Relaxed point defects in Mo2S4Se2Si (P21/c)

Each is one defect in a periodic cell, named by the atoms that it adds and removes. Nearby atoms may have rearranged, and its site needn't be the most stable one. Unless it was free, the lattice is the bulk crystal's, which may come from another functional.

One interstitial H atom (HMo16S32Se16Si8, charge +1), loosely relaxed in r2SCAN+rVV10:
73
Lattice="0.3508 6.303 -5.5785 0.3508 -6.303 -5.5785 -23.0611 0 0.0485" pbc="T T T"
Se -11.938 0.376 -9.808
Se -7.518 -0.113 -9.528
Mo -2.567 -0.786 -9.029
Mo -2.566 2.363 -9.027
S -20.958 -0.792 -8.699
S -20.954 2.356 -8.699
S -17.862 -0.799 -8.509
Si -13.356 1.589 -8.492
S -17.854 2.357 -8.499
S -4.171 -2.364 -8.198
Si -8.755 -1.504 -8.204
S -4.175 0.79 -8.183
S -1.073 -2.361 -7.991
S -1.072 0.788 -7.994
Mo -19.47 -2.37 -7.664
Mo -19.463 0.781 -7.663
Se -14.663 0.21 -7.264
Se -12.29 -3.427 -7.11
Se -7.423 -2.791 -6.855
Se -12.287 2.874 -6.949
Se -10.014 -0.289 -6.738
Se -7.441 3.528 -6.595
Mo -2.741 -5.516 -6.235
Mo -2.745 -2.366 -6.242
Mo -2.736 0.788 -6.24
Mo -2.746 3.94 -6.237
S -21.13 -5.517 -5.91
S -21.132 -2.37 -5.908
S -21.129 0.785 -5.909
S -21.13 3.931 -5.91
S -18.031 -5.52 -5.708
Si -13.536 -4.707 -5.705
S -18.034 -2.365 -5.72
S -18.031 0.779 -5.715
Si -13.603 1.472 -5.717
S -18.033 3.939 -5.719
Si -8.657 -1.556 -5.46
S -4.352 -3.943 -5.393
S -4.346 -0.786 -5.407
S -4.345 2.357 -5.392
Si -8.938 4.805 -5.419
S -4.353 5.518 -5.397
S -1.251 -3.938 -5.203
S -1.252 -0.792 -5.203
S -1.247 2.365 -5.204
S -1.25 5.513 -5.203
Mo -19.637 -3.944 -4.872
Mo -19.642 -0.792 -4.875
Mo -19.635 2.358 -4.873
Mo -19.644 5.51 -4.875
Se -14.853 -3.43 -4.382
Se -15.001 2.665 -4.4
Se -12.461 0.165 -4.235
Se -10.057 -2.944 -4.079
Se -10.228 3.489 -4.099
H -9.103 -4.121 -4.013
Se -7.488 -0.382 -3.935
Mo -2.922 -0.788 -3.45
Mo -2.911 2.365 -3.449
S -21.306 -0.793 -3.119
S -21.305 2.354 -3.121
S -18.206 -0.797 -2.93
Si -13.791 1.466 -2.913
S -18.207 2.359 -2.917
S -4.526 -2.367 -2.609
S -4.521 0.795 -2.602
Si -8.841 -1.531 -2.55
S -1.429 -2.361 -2.413
S -1.426 0.785 -2.413
Mo -19.816 -2.37 -2.086
Mo -19.812 0.781 -2.082
Se -15.035 0.213 -1.503
Se -10.349 -0.269 -1.447

One interstitial H atom (HMo16S32Se16Si8, charge -1), loosely relaxed in r2SCAN+rVV10:
73
Lattice="0.3508 6.303 -5.5785 0.3508 -6.303 -5.5785 -23.0611 0 0.0485" pbc="T T T"
Se -12.354 -0.116 -9.828
Se -7.286 -0.264 -9.519
Mo -2.551 -0.786 -9.027
Mo -2.544 2.367 -9.024
S -20.94 -0.786 -8.698
Si -13.311 1.623 -8.652
S -20.942 2.359 -8.699
S -17.837 -0.79 -8.507
S -17.843 2.363 -8.497
S -4.159 -2.361 -8.189
Si -8.627 -1.548 -8.205
S -4.154 0.794 -8.179
S -1.057 -2.358 -7.989
S -1.055 0.788 -7.989
Mo -19.453 -2.366 -7.666
Mo -19.447 0.787 -7.659
Se -14.664 0.357 -7.139
Se -12.239 2.93 -7.125
Se -12.231 -3.363 -6.936
Se -9.943 -0.241 -6.904
Se -7.458 -2.814 -6.72
Se -7.45 3.495 -6.739
Mo -2.719 -5.515 -6.234
Mo -2.727 -2.363 -6.238
Mo -2.72 0.788 -6.234
Mo -2.727 3.94 -6.238
S -21.118 -5.512 -5.91
S -21.116 -2.365 -5.91
S -21.115 0.792 -5.91
S -21.118 3.94 -5.908
S -18.014 -5.514 -5.717
S -18.021 -2.359 -5.721
S -18.01 0.79 -5.708
Si -13.526 1.655 -5.733
S -18.018 3.944 -5.721
Si -13.479 -4.65 -5.53
S -4.33 -3.943 -5.39
Si -8.805 -1.524 -5.415
S -4.335 -0.788 -5.4
S -4.33 2.361 -5.39
Si -8.802 4.752 -5.41
S -4.334 5.516 -5.4
S -1.23 -3.936 -5.2
S -1.232 -0.79 -5.2
S -1.231 2.366 -5.2
S -1.232 5.513 -5.2
Mo -19.623 -3.942 -4.872
Mo -19.63 -0.785 -4.874
Mo -19.623 2.365 -4.873
Mo -19.628 5.519 -4.876
Se -15.304 -3.77 -4.414
Se -14.799 2.967 -4.379
H -12.785 -3.79 -4.262
Se -12.321 0.422 -4.232
Se -10.097 -2.83 -4.09
Se -10.074 3.416 -4.093
Se -7.651 -0.224 -3.945
Mo -2.902 -0.785 -3.449
Mo -2.895 2.367 -3.444
S -21.296 -0.786 -3.122
S -21.292 2.363 -3.122
S -18.193 -0.791 -2.928
Si -13.694 1.656 -2.883
S -18.187 2.361 -2.923
S -4.51 -2.361 -2.611
Si -8.976 -1.517 -2.621
S -4.505 0.794 -2.6
S -1.408 -2.359 -2.41
S -1.406 0.788 -2.411
Mo -19.81 -2.363 -2.086
Mo -19.803 0.788 -2.085
Se -14.99 0.368 -1.616
Se -10.295 -0.24 -1.285

One interstitial H atom (HMo16S32Se16Si8, atomic moments summing to 0.7 μB), relaxed in r2SCAN+rVV10:
73
Lattice="0.3508 6.303 -5.5785 0.3508 -6.303 -5.5785 -23.0611 0 0.0485" pbc="T T T"
Se -11.932 0.371 -9.807
Se -7.514 -0.089 -9.524
Mo -2.56 -0.783 -9.03
Mo -2.56 2.364 -9.027
S -20.963 -0.793 -8.699
S -20.958 2.356 -8.699
S -17.866 -0.799 -8.51
Si -13.339 1.587 -8.489
S -17.858 2.357 -8.5
S -4.163 -2.363 -8.198
Si -8.745 -1.486 -8.201
S -4.17 0.79 -8.182
S -1.069 -2.36 -7.993
S -1.068 0.789 -7.994
Mo -19.474 -2.37 -7.664
Mo -19.467 0.781 -7.664
Se -14.664 0.207 -7.271
Se -12.29 -3.433 -7.123
Se -7.429 -2.79 -6.882
Se -12.288 2.867 -6.936
Se -10.009 -0.277 -6.761
Se -7.438 3.53 -6.55
Mo -2.735 -5.515 -6.236
Mo -2.739 -2.364 -6.242
Mo -2.73 0.786 -6.238
Mo -2.741 3.94 -6.239
S -21.135 -5.518 -5.91
S -21.136 -2.37 -5.908
S -21.133 0.785 -5.91
S -21.134 3.931 -5.91
S -18.036 -5.521 -5.708
Si -13.518 -4.71 -5.706
S -18.037 -2.366 -5.72
S -18.035 0.779 -5.715
Si -13.609 1.468 -5.716
S -18.038 3.939 -5.72
S -4.346 -3.942 -5.394
Si -8.653 -1.554 -5.447
S -4.34 -0.786 -5.407
S -4.337 2.355 -5.393
Si -8.923 4.823 -5.416
S -4.347 5.518 -5.399
S -1.248 -3.938 -5.204
S -1.245 -0.792 -5.204
S -1.244 2.365 -5.205
S -1.247 5.514 -5.205
Mo -19.641 -3.944 -4.872
Mo -19.646 -0.793 -4.876
Mo -19.638 2.358 -4.873
Mo -19.648 5.51 -4.876
Se -14.833 -3.425 -4.381
Se -15.026 2.65 -4.402
Se -12.469 0.164 -4.235
Se -10.109 -2.995 -4.104
Se -10.222 3.508 -4.097
H -9.159 -4.158 -4.02
Se -7.475 -0.337 -3.93
Mo -2.915 -0.787 -3.452
Mo -2.904 2.362 -3.448
S -21.31 -0.793 -3.119
S -21.309 2.354 -3.121
S -18.211 -0.797 -2.93
Si -13.798 1.462 -2.914
S -18.213 2.359 -2.917
S -4.521 -2.365 -2.611
Si -8.833 -1.541 -2.552
S -4.516 0.794 -2.604
S -1.425 -2.361 -2.414
S -1.419 0.784 -2.413
Mo -19.82 -2.371 -2.087
Mo -19.816 0.781 -2.082
Se -15.036 0.209 -1.494
Se -10.347 -0.263 -1.419
